Relaxed crystal structures

Cs5BiH2 (Cmmm), relaxed in r2SCAN+rVV10:
{"group": "Cmmm", "cell": {"a": 6.146, "b": 17.372, "c": 6.212}, "sites": [["Bi", "2a", 0, 0, 0], ["Cs", "2c", 0.5, 0, 0.5], ["Cs", "4j", 0, 0.1483, 0.5], ["Cs", "4i", 0, 0.3548, 0], ["H", "4j", 0, 0.3255, 0.5]]}

Cs2NaH (R-3m), relaxed in r2SCAN+rVV10:
{"group": "R-3m", "cell": {"a": 4.505, "c": 33.104}, "sites": [["H", "3a", 0, 0, 0], ["Na", "3b", 0, 0, 0.5], ["Cs", "6c", 0, 0, 0.28]]}

Cs4H2Te (Cmmm), relaxed in r2SCAN+rVV10:
{"group": "Cmmm", "cell": {"a": 6.227, "b": 16.704, "c": 6.033}, "sites": [["Te", "2a", 0, 0, 0], ["Cs", "4j", 0, 0.1376, 0.5], ["Cs", "4i", 0, 0.3725, 0], ["H", "4j", 0, 0.3217, 0.5]]}

Fr5BiH2 (Cmmm), relaxed in r2SCAN+rVV10:
{"group": "Cmmm", "cell": {"a": 6.232, "b": 17.746, "c": 6.327}, "sites": [["Bi", "2a", 0, 0, 0], ["Fr", "2c", 0.5, 0, 0.5], ["Fr", "4j", 0, 0.1495, 0.5], ["Fr", "4i", 0, 0.3533, 0], ["H", "4j", 0, 0.3262, 0.5]]}

Cs2SbH (I4mm), relaxed in r2SCAN+rVV10:
{"group": "I4mm", "cell": {"a": 6.551, "c": 8.687}, "sites": [["Sb", "2a", 0, 0, 0], ["H", "2a", 0, 0, 0.2004], ["Cs", "4b", 0, 0.5, 0.2515]]}

Cs2BiH (I4mm), relaxed in r2SCAN:
{"group": "I4mm", "cell": {"a": 6.719, "c": 8.96}, "sites": [["Bi", "2a", 0, 0, 0], ["H", "2a", 0, 0, 0.2042], ["Cs", "4b", 0, 0.5, 0.2532]]}

Cs2SbH (P4/nmm), relaxed in r2SCAN+rVV10:
{"group": "P4/nmm", "origin": 1, "cell": {"a": 6.553, "c": 8.683}, "sites": [["Cs", "2a", 0, 0, 0], ["Cs", "2b", 0, 0, 0.5], ["Sb", "2c", 0, 0.5, 0.2542], ["H", "2c", 0, 0.5, 0.0538]]}

Fr2BiH (I4mm), relaxed in r2SCAN+rVV10:
{"group": "I4mm", "cell": {"a": 6.735, "c": 8.965}, "sites": [["Bi", "2a", 0, 0, 0], ["H", "2a", 0, 0, 0.2042], ["Fr", "4b", 0, 0.5, 0.2539]]}

Fr2SbH (I4mm), relaxed in r2SCAN+rVV10:
{"group": "I4mm", "cell": {"a": 6.646, "c": 8.842}, "sites": [["Sb", "2a", 0, 0, 0], ["H", "2a", 0, 0, 0.1968], ["Fr", "4b", 0, 0.5, 0.2524]]}

Fr2SbH (Pnma), relaxed in r2SCAN+rVV10:
{"group": "Pnma", "cell": {"a": 8.61, "b": 6.423, "c": 11.903}, "sites": [["Sb", "4c", 0.2075, 0.25, 0.098], ["Fr", "4c", 0.1772, 0.25, 0.4256], ["Fr", "4c", 0.0492, 0.25, 0.7936], ["H", "4c", 0.3567, 0.25, 0.1963]]}

Fr2SbH (Cmcm), relaxed in r2SCAN+rVV10:
{"group": "Cmcm", "cell": {"a": 6.476, "b": 11.488, "c": 8.619}, "sites": [["Fr", "4a", 0, 0, 0], ["Fr", "4c", 0, 0.6696, 0.25], ["Sb", "4c", 0, 0.3525, 0.25], ["H", "4c", 0, 0.2003, 0.25]]}

Cs2SbH (Cmcm), relaxed in r2SCAN+rVV10:
{"group": "Cmcm", "cell": {"a": 6.366, "b": 11.246, "c": 8.495}, "sites": [["Cs", "4a", 0, 0, 0], ["Cs", "4c", 0, 0.6691, 0.25], ["Sb", "4c", 0, 0.3525, 0.25], ["H", "4c", 0, 0.1973, 0.25]]}

Fr5BiH2 (I4/mcm), relaxed in r2SCAN+rVV10:
{"group": "I4/mcm", "cell": {"a": 9.157, "c": 16.81}, "sites": [["Bi", "4a", 0, 0, 0.25], ["Fr", "4c", 0, 0, 0], ["Fr", "16l", 0.1592, 0.6592, 0.1303], ["H", "8h", 0.3372, 0.8372, 0]]}

Fr5BiH2 (Ibam), relaxed in r2SCAN+rVV10:
{"group": "Ibam", "cell": {"a": 10.436, "b": 7.927, "c": 17.012}, "sites": [["Bi", "4a", 0, 0, 0.25], ["Fr", "4c", 0, 0, 0], ["Fr", "16k", 0.1786, 0.6159, 0.1344], ["H", "8j", 0.2988, 0.829, 0]]}
